Relaxed structures: Pnnm PtO2(010) on Pnma YScO3(100)

3 cells of PtO2(010) on 1 of YScO3(100), with [101] along [001]; the film is strained by +1.8% and −1.5% in the plane and +0.3% along its normal. The learned potential PET-MAD placed the film on the substrate, for up to three pairs of terminations. DFT then relaxed up to 6 Å on each side of the interface, with the rest of the substrate held and the rest of the film rigid, and the same atoms of each slab alone.

The interface (102 O, 30 Pt, 14 Sc and 14 Y atoms), relaxed in r2SCAN+rVV10:
160
Lattice="5.4169 0 0 0 7.8883 0 0 0 56" pbc="T T F"
O 3.432 0.138 7.037
O 3.432 3.809 7.036
O 0.574 1.974 7.484
Y 2.796 5.918 7.71
Sc 5.248 0.116 7.893
Sc 5.247 3.831 7.892
Y 2.654 1.975 8.047
O 4.911 5.918 8.047
O 1.573 4.487 8.992
O 1.574 7.346 8.992
O 4.4 0.506 9.641
O 4.399 3.435 9.639
O 1.989 1.973 10.314
Y 0.148 5.917 10.308
Sc 2.673 0.02 10.677
Sc 2.672 3.925 10.677
O 3.386 5.917 10.924
Y 5.303 1.973 11.068
O 1.044 4.484 11.822
O 1.046 7.349 11.823
O 3.734 0.532 12.434
O 3.734 3.413 12.434
O 0.702 1.972 13.209
Y 2.606 5.916 13.171
Sc 0 0 13.535
Sc 0 3.944 13.535
Y 2.811 1.972 13.899
O 4.715 5.916 13.861
O 1.683 4.476 14.637
O 1.683 7.357 14.637
O 4.392 0.532 15.291
O 4.392 3.413 15.291
Y 0.102 5.916 16.029
O 2.006 1.972 16.067
Sc 2.708 0 16.393
Sc 2.708 3.944 16.393
O 3.41 5.916 16.719
Y 5.314 1.972 16.756
O 1.025 4.476 17.494
O 1.025 7.357 17.494
O 3.734 0.532 18.148
O 3.734 3.413 18.148
O 0.702 1.972 18.924
Y 2.606 5.916 18.886
Sc 0 0 19.25
Sc 0 3.944 19.25
Y 2.811 1.972 19.614
O 4.715 5.916 19.576
O 1.683 4.476 20.352
O 1.683 7.357 20.352
O 4.404 0.47 20.981
O 4.367 3.403 20.966
O 2.054 1.977 21.791
Y 0.137 5.997 21.762
Sc 2.721 3.973 22.051
Sc 2.738 7.876 22.163
Y 5.319 1.952 22.377
O 3.467 5.936 22.456
O 1.05 4.53 23.187
O 1.166 7.285 23.425
O 3.858 0.636 23.704
O 3.662 3.671 23.885
O 0.568 2.027 24.42
Y 2.601 5.684 24.602
Sc 0.029 3.954 24.91
Sc 5.292 0.118 25.123
Y 2.709 2.076 25.164
O 5.017 5.944 25.562
O 1.72 3.838 26.054
O 3.862 0.705 26.359
O 1.175 0.949 26.574
O 4.44 3.45 26.641
O 2.634 6.221 26.715
Pt 4.266 5.315 27.496
Pt 0.722 2.736 27.564
Pt 2.57 0.048 27.677
O 2.201 1.827 28.612
O 0.315 4.408 28.568
O 3.973 6.959 28.665
O 4.895 1.763 28.781
O 3.063 4.413 28.791
O 1.2 7.018 28.773
Pt 5.239 0.076 29.838
Pt 3.459 2.734 29.832
Pt 1.608 5.342 29.816
O 3.819 1.047 30.888
O 2.024 3.669 30.883
O 0.202 6.289 30.894
O 1.112 1.043 31.013
O 4.743 3.679 31.018
O 2.895 6.289 31.023
Pt 2.529 0.092 32.076
Pt 0.733 2.721 32.076
Pt 4.333 5.347 32.078
O 2.159 1.778 33.118
O 0.353 4.407 33.118
O 3.964 7.037 33.118
O 4.865 1.777 33.288
O 3.059 4.407 33.288
O 1.254 7.036 33.288
Pt 5.234 0.081 34.339
Pt 3.428 2.71 34.339
Pt 1.623 5.34 34.339
O 3.793 1.01 35.385
O 1.987 3.64 35.385
O 0.182 6.269 35.385
O 1.085 1.011 35.558
O 4.697 3.641 35.558
O 2.891 6.27 35.558
Pt 2.524 0.079 36.608
Pt 0.719 2.708 36.608
Pt 4.33 5.337 36.608
O 2.159 1.778 37.657
O 0.353 4.407 37.657
O 3.964 7.037 37.657
O 4.865 1.777 37.827
O 3.059 4.407 37.827
O 1.254 7.036 37.827
Pt 5.234 0.081 38.878
Pt 3.428 2.71 38.878
Pt 1.623 5.34 38.878
O 3.793 1.01 39.925
O 1.987 3.64 39.925
O 0.182 6.269 39.925
O 1.085 1.011 40.097
O 4.697 3.641 40.097
O 2.891 6.27 40.097
Pt 2.524 0.079 41.147
Pt 0.719 2.708 41.147
Pt 4.33 5.337 41.147
O 2.159 1.778 42.197
O 0.353 4.407 42.197
O 3.964 7.037 42.197
O 4.865 1.777 42.367
O 3.059 4.407 42.367
O 1.254 7.036 42.367
Pt 5.234 0.081 43.417
Pt 3.428 2.71 43.417
Pt 1.623 5.34 43.417
O 3.798 1.021 44.468
O 1.993 3.65 44.468
O 0.187 6.279 44.468
O 1.105 1.034 44.591
O 4.716 3.663 44.591
O 2.91 6.293 44.591
Pt 2.512 0.08 45.664
Pt 0.706 2.709 45.664
Pt 4.318 5.339 45.664
O 2.083 1.729 46.817
O 4.821 1.764 46.793
O 0.278 4.359 46.817
O 3.015 4.393 46.793
O 1.21 7.022 46.793
O 3.889 6.988 46.817
Pt 5.252 0.12 47.878
Pt 3.447 2.749 47.878
Pt 1.641 5.379 47.878
O 3.992 1.183 48.96
O 2.187 3.812 48.96
O 0.381 6.442 48.96

The strained slab of Pnnm PtO2(010) alone (60 O and 30 Pt atoms), relaxed in r2SCAN+rVV10:
90
Lattice="5.4169 0 0 0 7.8883 0 0 0 35.84" pbc="T T F"
O 1.336 1.273 6.652
O 4.947 3.902 6.652
O 3.142 6.532 6.652
Pt 2.525 0.19 7.753
Pt 0.72 2.82 7.753
Pt 4.331 5.449 7.753
O 2.098 1.823 8.845
O 0.292 4.453 8.845
O 3.904 7.082 8.845
O 4.823 1.768 8.886
O 3.018 4.398 8.886
O 1.212 7.027 8.886
Pt 5.228 0.108 9.998
Pt 3.422 2.737 9.998
Pt 1.617 5.367 9.998
O 3.823 1.061 11.062
O 2.018 3.691 11.062
O 0.212 6.32 11.062
O 1.114 1.052 11.195
O 4.725 3.682 11.195
O 2.919 6.311 11.195
Pt 2.542 0.11 12.248
Pt 0.736 2.739 12.248
Pt 4.348 5.369 12.248
O 2.168 1.797 13.289
O 0.363 4.426 13.289
O 3.974 7.056 13.289
O 4.875 1.796 13.46
O 3.069 4.426 13.46
O 1.263 7.055 13.46
Pt 5.244 0.1 14.51
Pt 3.438 2.729 14.51
Pt 1.632 5.359 14.51
O 3.802 1.03 15.557
O 1.997 3.659 15.557
O 0.191 6.289 15.557
O 1.095 1.03 15.729
O 4.706 3.66 15.729
O 2.901 6.289 15.729
Pt 2.534 0.098 16.779
Pt 0.728 2.727 16.779
Pt 4.34 5.357 16.779
O 2.168 1.797 17.829
O 0.363 4.426 17.829
O 3.974 7.056 17.829
O 4.875 1.796 17.999
O 3.069 4.426 17.999
O 1.263 7.055 17.999
Pt 5.244 0.1 19.049
Pt 3.438 2.729 19.049
Pt 1.632 5.359 19.049
O 3.802 1.03 20.096
O 1.997 3.659 20.096
O 0.191 6.289 20.096
O 1.095 1.03 20.269
O 4.706 3.66 20.269
O 2.901 6.289 20.269
Pt 2.534 0.098 21.319
Pt 0.728 2.727 21.319
Pt 4.34 5.357 21.319
O 2.168 1.797 22.368
O 0.363 4.426 22.368
O 3.974 7.056 22.368
O 4.875 1.796 22.538
O 3.069 4.426 22.538
O 1.263 7.055 22.538
Pt 5.244 0.1 23.589
Pt 3.438 2.729 23.589
Pt 1.632 5.359 23.589
O 3.808 1.04 24.64
O 2.002 3.669 24.64
O 0.197 6.299 24.64
O 1.114 1.053 24.762
O 4.726 3.683 24.762
O 2.92 6.312 24.762
Pt 2.522 0.099 25.836
Pt 0.716 2.728 25.836
Pt 4.327 5.358 25.836
O 2.093 1.749 26.988
O 4.831 1.783 26.965
O 0.288 4.378 26.988
O 3.025 4.412 26.965
O 1.219 7.042 26.965
O 3.899 7.007 26.988
Pt 5.262 0.139 28.05
Pt 3.456 2.768 28.05
Pt 1.651 5.398 28.05
O 4.002 1.202 29.131
O 2.196 3.832 29.131
O 0.391 6.461 29.131
